Relaxed structures from a DFT study of interstitial N at the Σ5 (310)[001] symmetric tilt grain boundary in CsCl-type NiAl

They can include metastable forms and reference structures, such as a clean host or a free molecule. Learned potentials proposed many of the starting structures, and made any amorphous part.

A periodic cell (Al84NNi84), relaxed in r2SCAN with the first 24 atoms held:
169
Lattice="8.5913 0 0 0 9.056 0 0 0 26.1439" pbc="T T T"
Ni 0 1.01 0
Ni 2.864 1.01 0
Ni 5.728 1.01 0
Al 1.432 5.395 0
Al 4.296 5.395 0
Al 7.159 5.395 0
Ni 0 7.196 1.179
Ni 2.864 7.196 1.179
Ni 5.728 7.196 1.179
Al 1.432 2.71 1.275
Al 4.296 2.71 1.275
Al 7.159 2.71 1.275
Al 1.432 0.002 1.853
Al 4.296 0.002 1.853
Al 7.159 0.002 1.853
Al 1.432 0.002 24.291
Al 4.296 0.002 24.291
Al 7.159 0.002 24.291
Al 1.432 2.71 24.869
Al 4.296 2.71 24.869
Al 7.159 2.71 24.869
Ni 0 7.196 24.965
Ni 2.864 7.196 24.965
Ni 5.728 7.196 24.965
Ni 2.864 4.57 2.004
Ni 5.727 4.569 2.006
Ni 8.59 4.57 2.003
Al 1.432 6.336 2.912
Al 4.296 6.337 2.912
Al 7.159 6.337 2.912
Ni -0.001 1.768 2.961
Ni 2.864 1.768 2.96
Ni 5.728 1.769 2.961
Ni 0 8.17 3.728
Ni 2.866 8.17 3.728
Ni 5.728 8.171 3.732
Al 1.433 3.621 3.845
Al 4.296 3.62 3.847
Al 7.161 3.62 3.847
Al 1.433 0.887 4.72
Al 4.297 0.889 4.724
Al 7.159 0.889 4.724
Ni 0 5.435 4.729
Ni 2.866 5.435 4.729
Ni 5.729 5.434 4.728
Al 1.433 7.26 5.574
Al 4.299 7.262 5.578
Al 7.159 7.262 5.578
Ni 0.004 2.687 5.664
Ni 2.863 2.687 5.664
Ni 5.729 2.693 5.667
Ni 5.729 0 6.513
Al 1.434 4.513 6.528
Al 4.296 4.513 6.532
Al 7.162 4.514 6.532
Ni 0.005 9.051 6.505
Ni 2.862 9.052 6.505
Ni 5.729 6.346 7.383
Ni 0.001 6.352 7.381
Ni 2.867 6.352 7.381
Al 1.434 1.778 7.471
Al 4.286 1.78 7.465
Al 7.173 1.78 7.465
Ni 0.008 3.595 8.345
Ni 2.86 3.595 8.345
Ni 5.729 3.588 8.342
Al 1.435 8.157 8.298
Al 4.29 8.165 8.299
Al 7.17 8.165 8.299
Al 1.435 5.405 9.187
Al 4.296 5.411 9.204
Al 7.164 5.411 9.204
Ni 0.038 0.866 9.334
Ni 2.83 0.866 9.335
Ni 5.73 0.894 9.28
Ni 0.022 7.253 10.047
Ni 2.85 7.253 10.048
Ni 5.73 7.256 10.02
Al 1.435 2.714 10.181
Al 4.292 2.702 10.152
Al 7.169 2.702 10.151
Al 4.334 0.001 11.101
Al 7.128 0 11.101
Ni 2.887 4.497 11.088
Ni 5.731 4.475 11.059
Ni 8.574 4.497 11.087
Al 1.435 8.975 11.346
Al 1.435 6.293 11.741
Al 4.338 6.368 11.781
Al 7.125 6.368 11.781
Ni 2.874 1.824 11.891
Ni 8.586 1.825 11.89
Ni 5.731 1.855 11.889
Al 1.436 3.605 13.073
Al 4.301 3.655 13.073
Al 7.162 3.656 13.073
N 1.436 7.656 13.069
Ni 3.279 8.243 13.074
Ni 5.732 8.152 13.073
Ni 8.185 8.246 13.076
Ni 2.876 1.827 14.257
Ni 8.587 1.827 14.257
Ni 5.732 1.858 14.259
Al 1.437 6.297 14.401
Al 4.339 6.368 14.365
Al 7.125 6.369 14.365
Al 1.436 8.98 14.803
Al 4.335 0.002 15.046
Al 7.128 0.002 15.046
Ni 2.887 4.498 15.058
Ni 5.732 4.476 15.089
Ni 8.576 4.498 15.058
Al 1.435 2.716 15.966
Al 4.292 2.704 15.995
Al 7.17 2.705 15.996
Ni 0.023 7.255 16.096
Ni 2.849 7.254 16.098
Ni 5.731 7.256 16.127
Ni 0.039 0.867 16.813
Ni 2.831 0.867 16.813
Ni 5.731 0.896 16.867
Al 4.297 5.413 16.942
Al 7.165 5.413 16.942
Al 1.435 5.407 16.958
Ni 0.009 3.598 17.802
Ni 2.861 3.598 17.802
Ni 5.73 3.591 17.805
Al 1.435 8.157 17.847
Al 4.291 8.165 17.846
Al 7.171 8.165 17.846
Al 1.435 1.78 18.675
Al 4.286 1.782 18.68
Al 7.174 1.782 18.68
Ni 5.73 6.346 18.762
Ni 0.001 6.353 18.764
Ni 2.867 6.353 18.764
Ni 5.73 0.001 19.631
Al 1.434 4.515 19.618
Al 4.296 4.515 19.614
Al 7.163 4.515 19.614
Ni 0.005 9.052 19.639
Ni 2.863 9.053 19.64
Ni 0.004 2.689 20.48
Ni 2.863 2.689 20.48
Ni 5.729 2.695 20.477
Al 1.434 7.26 20.57
Al 4.299 7.262 20.566
Al 7.159 7.262 20.566
Al 1.433 0.889 21.424
Al 4.298 0.89 21.421
Al 7.159 0.891 21.421
Ni 0 5.435 21.416
Ni 2.866 5.436 21.416
Ni 5.729 5.435 21.417
Al 1.433 3.622 22.299
Al 4.296 3.621 22.297
Al 7.161 3.621 22.297
Ni 0 8.171 22.415
Ni 2.865 8.171 22.415
Ni 5.729 8.172 22.412
Ni 0 1.769 23.183
Ni 2.865 1.769 23.183
Ni 5.727 1.77 23.183
Al 1.432 6.337 23.233
Al 4.296 6.337 23.232
Al 7.16 6.337 23.232
Ni -0.001 4.571 24.141
Ni 2.865 4.57 24.141
Ni 5.728 4.569 24.139

A periodic cell (Al84NNi84), relaxed in r2SCAN with the first 24 atoms held:
169
Lattice="8.5913 0 0 0 9.056 0 0 0 26.1439" pbc="T T T"
Ni 0 1.01 0
Ni 2.864 1.01 0
Ni 5.728 1.01 0
Al 1.432 5.395 0
Al 4.296 5.395 0
Al 7.159 5.395 0
Ni 0 7.196 1.179
Ni 2.864 7.196 1.179
Ni 5.728 7.196 1.179
Al 1.432 2.71 1.275
Al 4.296 2.71 1.275
Al 7.159 2.71 1.275
Al 1.432 0.002 1.853
Al 4.296 0.002 1.853
Al 7.159 0.002 1.853
Al 1.432 0.002 24.291
Al 4.296 0.002 24.291
Al 7.159 0.002 24.291
Al 1.432 2.71 24.869
Al 4.296 2.71 24.869
Al 7.159 2.71 24.869
Ni 0 7.196 24.965
Ni 2.864 7.196 24.965
Ni 5.728 7.196 24.965
Ni 0 4.579 2.005
Ni 2.864 4.579 2.006
Ni 5.728 4.578 2.007
Al 1.432 6.352 2.917
Al 4.296 6.352 2.918
Al 7.159 6.352 2.918
Ni 0.001 1.78 2.961
Ni 2.863 1.78 2.961
Ni 5.727 1.785 2.967
Ni 0.001 8.191 3.738
Ni 2.865 8.191 3.738
Ni 5.729 8.191 3.736
Al 1.433 3.644 3.847
Al 4.295 3.643 3.849
Al 7.162 3.643 3.849
Al 1.433 0.918 4.73
Al 4.295 0.921 4.73
Al 7.161 0.921 4.73
Ni 0.002 5.463 4.73
Ni 2.865 5.463 4.731
Ni 5.728 5.461 4.735
Al 1.433 7.296 5.594
Al 4.299 7.297 5.59
Al 7.158 7.296 5.59
Ni 0.007 2.729 5.665
Ni 2.859 2.729 5.665
Ni 5.729 2.735 5.669
Ni 0.002 0.048 6.522
Ni 2.865 0.048 6.522
Ni 5.729 0.051 6.515
Al 1.433 4.566 6.545
Al 4.289 4.561 6.546
Al 7.169 4.562 6.545
Ni 2.871 6.407 7.397
Ni 5.729 6.388 7.405
Ni 8.587 6.407 7.397
Al 1.434 1.84 7.486
Al 4.293 1.846 7.477
Al 7.165 1.845 7.478
Ni 5.729 3.662 8.341
Al 1.434 8.23 8.322
Al 4.309 8.229 8.305
Al 7.15 8.229 8.305
Ni 0.018 3.667 8.377
Ni 2.849 3.667 8.378
Al 1.434 5.512 9.215
Al 4.298 5.479 9.242
Al 7.161 5.48 9.241
Ni 2.884 0.945 9.336
Ni 8.575 0.945 9.337
Ni 5.729 0.962 9.335
Ni 2.906 7.38 10.067
Ni 5.73 7.356 10.072
Ni 8.555 7.378 10.067
Al 1.434 2.762 10.185
Al 4.299 2.797 10.169
Al 7.161 2.797 10.169
Ni 5.73 4.54 11.128
Ni 2.901 4.573 11.145
Ni 8.56 4.574 11.144
Al 1.434 0.135 11.21
Al 4.317 0.052 11.217
Al 7.143 0.052 11.216
Al 1.436 6.66 11.719
Al 4.323 6.444 11.797
Al 7.138 6.444 11.797
Ni 2.916 1.901 11.906
Ni 5.73 1.914 11.901
Ni 8.544 1.901 11.906
N 1.434 5.023 12.474
Al 4.324 3.642 13.131
Al 7.138 3.642 13.131
Ni 2.896 8.126 13.091
Ni 5.731 8.087 13.111
Ni 8.565 8.125 13.091
Al 1.435 3.38 13.256
Al 1.436 6.123 14.193
Ni 2.932 1.764 14.284
Ni 5.731 1.762 14.268
Ni 8.531 1.765 14.284
Al 4.309 6.281 14.337
Al 7.153 6.281 14.337
Al 1.435 8.975 14.942
Al 4.309 8.96 15.004
Al 7.153 8.96 15.004
Ni 5.731 4.422 15.143
Ni 2.951 4.409 15.194
Ni 8.511 4.408 15.194
Al 1.436 2.647 16.009
Al 4.322 2.623 16.039
Al 7.14 2.623 16.039
Ni 0.052 7.167 15.99
Ni 2.82 7.168 15.992
Ni 5.731 7.193 16.06
Ni 0.014 0.806 16.826
Ni 2.856 0.806 16.826
Ni 5.731 0.792 16.857
Al 1.435 5.352 16.93
Al 4.304 5.385 16.968
Al 7.157 5.385 16.968
Ni 2.877 3.56 17.829
Ni 5.73 3.558 17.841
Ni 8.584 3.561 17.828
Al 1.435 8.087 17.802
Al 4.279 8.087 17.809
Al 7.182 8.087 17.809
Al 1.434 1.733 18.674
Al 4.295 1.725 18.685
Al 7.165 1.725 18.685
Ni 0.015 6.302 18.772
Ni 2.854 6.302 18.773
Ni 5.73 6.313 18.772
Al 1.434 4.479 19.626
Al 4.297 4.487 19.634
Al 7.162 4.487 19.633
Ni 0.009 8.998 19.609
Ni 2.859 8.998 19.609
Ni 5.729 8.998 19.609
Ni 0.001 2.658 20.471
Ni 2.866 2.658 20.471
Ni 5.729 2.658 20.478
Al 1.433 7.229 20.57
Al 4.294 7.23 20.565
Al 7.164 7.23 20.565
Al 1.433 0.859 21.409
Al 4.296 0.857 21.407
Al 7.161 0.857 21.407
Ni 0.004 5.413 21.436
Ni 2.862 5.413 21.436
Ni 5.729 5.418 21.43
Al 1.433 3.597 22.298
Al 4.297 3.599 22.298
Al 7.16 3.599 22.298
Ni 0.002 8.153 22.412
Ni 2.863 8.153 22.413
Ni 5.728 8.154 22.411
Ni 0 1.754 23.174
Ni 2.865 1.754 23.173
Ni 5.728 1.753 23.173
Al 1.432 6.327 23.241
Al 4.296 6.328 23.238
Al 7.16 6.328 23.238
Ni 0 4.563 24.138
Ni 2.865 4.563 24.138
Ni 5.728 4.564 24.139

A periodic cell (Al84NNi84), relaxed in r2SCAN with the first 24 atoms held:
169
Lattice="8.5913 0 0 0 9.056 0 0 0 26.1439" pbc="T T T"
Ni 0 1.01 0
Ni 2.864 1.01 0
Ni 5.728 1.01 0
Al 1.432 5.395 0
Al 4.296 5.395 0
Al 7.159 5.395 0
Ni 0 7.196 1.179
Ni 2.864 7.196 1.179
Ni 5.728 7.196 1.179
Al 1.432 2.71 1.275
Al 4.296 2.71 1.275
Al 7.159 2.71 1.275
Al 1.432 0.002 1.853
Al 4.296 0.002 1.853
Al 7.159 0.002 1.853
Al 1.432 0.002 24.291
Al 4.296 0.002 24.291
Al 7.159 0.002 24.291
Al 1.432 2.71 24.869
Al 4.296 2.71 24.869
Al 7.159 2.71 24.869
Ni 0 7.196 24.965
Ni 2.864 7.196 24.965
Ni 5.728 7.196 24.965
Ni 0 4.571 2.004
Ni 2.864 4.571 2.003
Ni 5.728 4.571 2.004
Al 1.432 6.337 2.912
Al 4.296 6.338 2.91
Al 7.161 6.338 2.912
Ni 0 1.766 2.962
Ni 2.863 1.768 2.961
Ni 5.729 1.768 2.961
Ni 0.001 8.172 3.734
Ni 2.864 8.168 3.733
Ni 5.729 8.168 3.733
Al 1.43 3.621 3.845
Al 4.296 3.62 3.841
Al 7.163 3.621 3.845
Al 1.435 0.888 4.725
Al 4.296 0.888 4.722
Al 7.158 0.888 4.726
Ni 0.002 5.44 4.731
Ni 2.866 5.433 4.719
Ni 5.728 5.433 4.72
Al 1.438 7.26 5.582
Al 4.296 7.254 5.585
Al 7.156 7.26 5.582
Ni 0.001 2.69 5.668
Ni 2.868 2.696 5.658
Ni 5.727 2.696 5.658
Al 1.433 4.517 6.529
Al 4.297 4.519 6.528
Al 7.162 4.518 6.529
Ni 2.876 9.048 6.509
Ni 5.718 9.048 6.509
Ni 0.002 9.055 6.511
Ni 2.869 6.338 7.396
Ni 5.725 6.338 7.395
Ni 0.002 6.354 7.379
Al 1.444 1.782 7.457
Al 4.297 1.784 7.461
Al 7.152 1.781 7.458
Ni 0.002 3.58 8.334
Ni 2.868 3.607 8.334
Ni 5.727 3.607 8.334
Al 4.298 8.148 8.321
Al 1.454 8.166 8.292
Al 7.142 8.165 8.292
Al 1.425 5.407 9.212
Al 4.298 5.418 9.231
Al 7.172 5.407 9.211
Ni 0.002 0.883 9.289
Ni 2.882 0.878 9.311
Ni 5.714 0.878 9.311
Ni 0.003 7.282 9.978
Al 1.451 2.689 10.145
Al 7.145 2.689 10.146
Ni 2.851 7.267 10.099
Ni 5.747 7.268 10.1
Al 4.298 2.725 10.152
Ni 0.004 4.391 11.033
Ni 2.84 4.488 11.101
Ni 5.758 4.489 11.101
Al 1.449 9.052 11.142
Al 7.149 9.053 11.143
Al 4.298 9.032 11.177
Al 1.399 6.37 11.773
Al 4.299 6.352 11.807
Al 7.197 6.369 11.772
Ni 0.003 1.817 11.886
Ni 2.892 1.831 11.887
Ni 5.704 1.83 11.887
Al 1.448 3.56 13.073
Al 7.151 3.559 13.072
Al 4.299 3.652 13.072
N 0.002 6.467 13.073
Ni 2.897 8.086 13.072
Ni 5.701 8.086 13.073
Ni 0.005 8.474 13.077
Ni 0.004 1.817 14.26
Ni 2.893 1.832 14.26
Ni 5.705 1.832 14.26
Al 4.299 6.353 14.34
Al 1.399 6.37 14.373
Al 7.198 6.369 14.373
Ni 2.84 4.489 15.044
Ni 5.759 4.489 15.044
Al 4.299 9.033 14.969
Al 1.451 9.054 15.007
Al 7.148 9.054 15.005
Ni 0.004 4.389 15.11
Al 1.452 2.689 16.001
Al 4.299 2.726 15.994
Al 7.146 2.69 16.001
Ni 2.85 7.266 16.049
Ni 5.748 7.267 16.048
Ni 0.004 7.283 16.169
Ni 2.883 0.879 16.836
Ni 5.715 0.879 16.835
Ni 0.003 0.884 16.858
Al 1.424 5.407 16.933
Al 4.299 5.418 16.915
Al 7.173 5.407 16.934
Ni 0.003 3.581 17.812
Ni 2.869 3.608 17.812
Ni 5.728 3.608 17.812
Al 4.298 8.148 17.824
Al 1.454 8.166 17.853
Al 7.142 8.166 17.854
Al 1.444 1.782 18.688
Al 4.298 1.785 18.685
Al 7.152 1.782 18.688
Ni 2.869 6.337 18.75
Ni 5.726 6.338 18.75
Ni 0.002 6.354 18.767
Ni 0.002 -0.001 19.634
Al 1.432 4.518 19.616
Al 4.298 4.52 19.617
Al 7.163 4.517 19.616
Ni 2.876 9.049 19.635
Ni 5.719 9.048 19.635
Ni 0.002 2.691 20.477
Ni 2.868 2.697 20.487
Ni 5.727 2.697 20.487
Al 1.438 7.261 20.563
Al 4.297 7.254 20.56
Al 7.156 7.26 20.563
Al 1.435 0.888 21.419
Al 4.297 0.889 21.423
Al 7.159 0.889 21.419
Ni 0.001 5.441 21.413
Ni 2.866 5.434 21.424
Ni 5.728 5.433 21.424
Al 1.431 3.622 22.299
Al 4.297 3.621 22.303
Al 7.162 3.622 22.299
Ni 0 8.172 22.411
Ni 2.864 8.169 22.412
Ni 5.729 8.169 22.411
Ni 0 1.768 23.18
Ni 2.863 1.77 23.182
Ni 5.729 1.77 23.181
Al 1.432 6.339 23.233
Al 4.296 6.339 23.235
Al 7.161 6.338 23.233
Ni 0.001 4.571 24.14
Ni 2.864 4.571 24.141
Ni 5.728 4.571 24.142

A periodic cell (Al84NNi84), relaxed in r2SCAN with the first 24 atoms held:
169
Lattice="8.5913 0 0 0 9.056 0 0 0 26.1439" pbc="T T T"
Ni 0 1.01 0
Ni 2.864 1.01 0
Ni 5.728 1.01 0
Al 1.432 5.395 0
Al 4.296 5.395 0
Al 7.159 5.395 0
Ni 0 7.196 1.179
Ni 2.864 7.196 1.179
Ni 5.728 7.196 1.179
Al 1.432 2.71 1.275
Al 4.296 2.71 1.275
Al 7.159 2.71 1.275
Al 1.432 0.002 1.853
Al 4.296 0.002 1.853
Al 7.159 0.002 1.853
Al 1.432 0.002 24.291
Al 4.296 0.002 24.291
Al 7.159 0.002 24.291
Al 1.432 2.71 24.869
Al 4.296 2.71 24.869
Al 7.159 2.71 24.869
Ni 0 7.196 24.965
Ni 2.864 7.196 24.965
Ni 5.728 7.196 24.965
Ni -0.001 4.563 2.005
Ni 2.865 4.563 2.006
Ni 5.728 4.564 2.006
Al 1.432 6.326 2.904
Al 4.296 6.327 2.906
Al 7.16 6.327 2.907
Ni 2.864 1.753 2.969
Ni 5.728 1.752 2.97
Ni 8.59 1.753 2.97
Ni 0.002 8.153 3.731
Ni 2.864 8.153 3.731
Ni 5.729 8.154 3.732
Al 1.433 3.597 3.846
Al 4.296 3.599 3.846
Al 7.16 3.599 3.846
Al 1.433 0.86 4.735
Al 4.295 0.857 4.737
Al 7.161 0.856 4.737
Ni 0.004 5.413 4.709
Ni 2.862 5.413 4.709
Ni 5.729 5.418 4.714
Al 1.433 7.229 5.575
Al 4.294 7.23 5.58
Al 7.164 7.23 5.58
Ni 0.001 2.658 5.673
Ni 2.866 2.658 5.673
Ni 5.729 2.657 5.666
Al 1.433 4.48 6.518
Al 4.297 4.487 6.512
Al 7.162 4.488 6.512
Ni 0.008 8.998 6.534
Ni 2.858 8.998 6.534
Ni 5.729 8.999 6.535
Ni 0.014 6.303 7.373
Ni 2.853 6.303 7.373
Ni 5.73 6.314 7.373
Al 1.434 1.733 7.471
Al 4.294 1.725 7.46
Al 7.165 1.725 7.461
Ni 2.876 3.561 8.317
Ni 5.729 3.558 8.306
Ni 8.583 3.56 8.318
Al 1.434 8.088 8.342
Al 4.279 8.088 8.336
Al 7.181 8.088 8.336
Al 1.435 5.354 9.216
Al 4.304 5.386 9.177
Al 7.156 5.386 9.177
Ni 0.013 0.807 9.32
Ni 2.855 0.806 9.321
Ni 5.73 0.793 9.29
Al 1.435 2.647 10.137
Al 4.322 2.624 10.107
Al 7.139 2.624 10.107
Ni 5.73 7.194 10.087
Ni 0.052 7.17 10.155
Ni 2.818 7.17 10.155
Ni 2.95 4.409 10.951
Ni 5.73 4.423 11.003
Ni 8.511 4.41 10.951
Al 4.308 8.961 11.142
Al 7.153 8.961 11.143
Al 1.435 8.976 11.203
Al 4.308 6.282 11.808
Al 7.154 6.282 11.808
Ni 2.93 1.765 11.861
Ni 5.73 1.762 11.878
Ni 8.531 1.766 11.862
Al 1.435 6.124 11.952
Al 1.435 3.381 12.889
Al 4.324 3.642 13.013
Al 7.139 3.642 13.014
Ni 5.731 8.085 13.032
Ni 2.894 8.124 13.056
Ni 8.567 8.124 13.056
N 1.435 5.023 13.669
Ni 2.917 1.9 14.239
Ni 5.731 1.914 14.246
Ni 8.545 1.901 14.24
Al 4.324 6.443 14.349
Al 7.138 6.443 14.348
Al 1.436 6.657 14.428
Al 1.435 0.134 14.937
Al 4.319 0.051 14.929
Al 7.144 0.051 14.929
Ni 5.732 4.539 15.017
Ni 2.903 4.572 14.997
Ni 8.558 4.573 14.999
Al 1.435 2.762 15.959
Al 4.3 2.796 15.976
Al 7.162 2.796 15.977
Ni 2.907 7.378 16.08
Ni 5.731 7.355 16.075
Ni 8.555 7.377 16.081
Ni 2.885 0.945 16.81
Ni 8.576 0.944 16.81
Ni 5.731 0.961 16.811
Al 1.435 5.509 16.93
Al 4.299 5.478 16.903
Al 7.162 5.478 16.903
Ni 0.019 3.667 17.768
Ni 2.851 3.666 17.768
Ni 5.73 3.661 17.805
Al 1.435 8.229 17.823
Al 4.31 8.228 17.841
Al 7.151 8.228 17.841
Al 1.434 1.84 18.66
Al 4.294 1.845 18.668
Al 7.166 1.845 18.668
Ni 2.872 6.405 18.748
Ni 5.729 6.386 18.741
Ni 8.587 6.405 18.748
Ni 0.002 0.046 19.622
Ni 2.865 0.047 19.623
Ni 5.729 0.051 19.63
Al 1.434 4.564 19.599
Al 4.29 4.56 19.599
Al 7.17 4.56 19.599
Ni 0.008 2.729 20.48
Ni 2.859 2.729 20.48
Ni 5.729 2.735 20.475
Al 1.433 7.296 20.551
Al 4.3 7.296 20.555
Al 7.159 7.297 20.554
Al 1.433 0.918 21.414
Al 4.296 0.921 21.415
Al 7.162 0.921 21.415
Ni 0.002 5.463 21.414
Ni 2.864 5.463 21.414
Ni 5.729 5.461 21.408
Al 1.433 3.643 22.297
Al 4.295 3.643 22.295
Al 7.162 3.643 22.295
Ni 0 8.19 22.406
Ni 2.865 8.191 22.406
Ni 5.729 8.191 22.408
Ni 0.001 1.781 23.182
Ni 2.864 1.782 23.182
Ni 5.728 1.786 23.177
Al 1.432 6.353 23.227
Al 4.297 6.353 23.227
Al 7.159 6.353 23.226
Ni 0 4.579 24.138
Ni 2.865 4.579 24.137
Ni 5.728 4.578 24.138

A periodic cell (Al84NNi84), relaxed in r2SCAN with the first 24 atoms held:
169
Lattice="8.5913 0 0 0 9.056 0 0 0 26.1439" pbc="T T T"
Ni 0 1.01 0
Ni 2.864 1.01 0
Ni 5.728 1.01 0
Al 1.432 5.395 0
Al 4.296 5.395 0
Al 7.159 5.395 0
Ni 0 7.196 1.179
Ni 2.864 7.196 1.179
Ni 5.728 7.196 1.179
Al 1.432 2.71 1.275
Al 4.296 2.71 1.275
Al 7.159 2.71 1.275
Al 1.432 0.002 1.853
Al 4.296 0.002 1.853
Al 7.159 0.002 1.853
Al 1.432 0.002 24.291
Al 4.296 0.002 24.291
Al 7.159 0.002 24.291
Al 1.432 2.71 24.869
Al 4.296 2.71 24.869
Al 7.159 2.71 24.869
Ni 0 7.196 24.965
Ni 2.864 7.196 24.965
Ni 5.728 7.196 24.965
Ni 0 4.578 2.004
Ni 2.863 4.578 2.005
Ni 5.729 4.579 2.005
Al 1.431 6.356 2.911
Al 4.296 6.356 2.907
Al 7.162 6.357 2.911
Ni 0 1.782 2.973
Ni 2.865 1.779 2.971
Ni 5.726 1.778 2.971
Ni 0.001 8.198 3.745
Ni 2.866 8.193 3.733
Ni 5.728 8.193 3.734
Al 1.433 3.642 3.85
Al 4.297 3.639 3.847
Al 7.16 3.642 3.85
Al 1.438 0.919 4.745
Al 4.296 0.916 4.748
Al 7.155 0.919 4.745
Ni 0.002 5.479 4.728
Ni 2.866 5.476 4.706
Ni 5.728 5.476 4.706
Al 1.44 7.305 5.589
Al 4.297 7.306 5.587
Al 7.155 7.305 5.589
Ni 0.001 2.729 5.678
Ni 2.869 2.73 5.681
Ni 5.726 2.729 5.681
Ni 0.002 0.033 6.534
Al 1.437 4.58 6.516
Al 4.298 4.588 6.507
Al 7.157 4.58 6.516
Ni 2.867 0.032 6.558
Ni 5.727 0.032 6.558
Ni 0.002 6.414 7.39
Ni 2.872 6.42 7.394
Ni 5.723 6.421 7.393
Al 1.438 1.829 7.487
Al 4.298 1.826 7.492
Al 7.158 1.829 7.488
Ni 0.001 3.685 8.301
Ni 2.884 3.704 8.298
Ni 5.712 3.704 8.298
Al 1.433 8.219 8.361
Al 4.298 8.215 8.373
Al 7.164 8.219 8.361
Al 1.452 5.506 9.205
Al 4.298 5.522 9.225
Al 7.144 5.506 9.205
Ni 0.002 0.934 9.353
Ni 2.864 0.92 9.392
Ni 5.731 0.92 9.393
Al 1.472 2.824 10.072
Al 4.298 2.804 10.097
Al 7.125 2.824 10.074
Ni 0.004 7.277 10.091
Ni 2.858 7.365 10.18
Ni 5.741 7.366 10.181
Ni 0.003 4.595 11.008
Ni 2.882 4.568 11.054
Ni 5.715 4.568 11.055
Al 1.483 0.077 11.339
Al 7.114 0.079 11.34
Al 4.298 0.086 11.367
Ni 2.895 2.026 11.846
Ni 5.699 2.026 11.846
Ni 0.005 2.232 11.79
Al 1.434 6.381 11.838
Al 4.299 6.385 11.837
Al 7.164 6.382 11.838
N 0.004 0.518 12.443
Al 1.457 3.681 13.109
Al 4.3 3.672 13.101
Al 7.143 3.68 13.108
Ni 2.913 7.984 13.161
Ni 5.686 7.985 13.162
Ni 0.003 7.873 13.325
Ni 0.005 1.645 14.111
Ni 2.902 1.736 14.213
Ni 5.699 1.736 14.213
Al 1.454 6.238 14.401
Al 7.146 6.237 14.402
Al 4.301 6.254 14.391
Al 1.495 8.949 15.035
Al 7.104 8.949 15.036
Al 4.3 8.955 15.007
Ni 0.005 4.364 15.116
Ni 2.873 4.392 15.124
Ni 5.727 4.391 15.124
Al 1.431 2.591 15.941
Al 7.168 2.591 15.942
Al 4.3 2.615 15.986
Ni 0.004 7.208 16.08
Ni 2.885 7.181 16.112
Ni 5.714 7.181 16.113
Ni 0.004 0.806 16.817
Ni 2.882 0.812 16.864
Ni 5.717 0.812 16.864
Al 1.427 5.344 16.956
Al 4.299 5.337 16.967
Al 7.171 5.344 16.956
Ni 0.004 3.509 17.782
Ni 2.856 3.517 17.792
Ni 5.742 3.517 17.792
Al 1.432 8.095 17.847
Al 7.166 8.095 17.848
Al 4.299 8.092 17.865
Al 1.427 1.716 18.679
Al 4.299 1.727 18.697
Al 7.17 1.716 18.679
Ni 0.003 6.296 18.776
Ni 2.863 6.286 18.781
Ni 5.733 6.286 18.781
Al 1.428 4.46 19.61
Al 4.298 4.458 19.613
Al 7.167 4.46 19.611
Ni 2.86 9.002 19.648
Ni 5.736 9.002 19.648
Ni 0.002 8.994 19.661
Ni 0.002 2.644 20.478
Ni 2.86 2.65 20.476
Ni 5.736 2.65 20.476
Al 1.434 7.215 20.574
Al 4.298 7.218 20.573
Al 7.16 7.215 20.574
Al 1.433 0.858 21.428
Al 4.297 0.859 21.424
Al 7.161 0.858 21.428
Ni 0.002 5.398 21.422
Ni 2.864 5.396 21.418
Ni 5.73 5.396 21.419
Al 1.432 3.594 22.298
Al 4.297 3.593 22.295
Al 7.161 3.594 22.297
Ni 0.001 8.148 22.416
Ni 2.865 8.149 22.414
Ni 5.728 8.149 22.414
Ni 0 1.754 23.186
Ni 2.865 1.755 23.184
Ni 5.727 1.755 23.183
Al 1.433 6.32 23.236
Al 4.296 6.32 23.234
Al 7.159 6.32 23.236
Ni 0 4.562 24.14
Ni 2.865 4.561 24.135
Ni 5.727 4.561 24.134
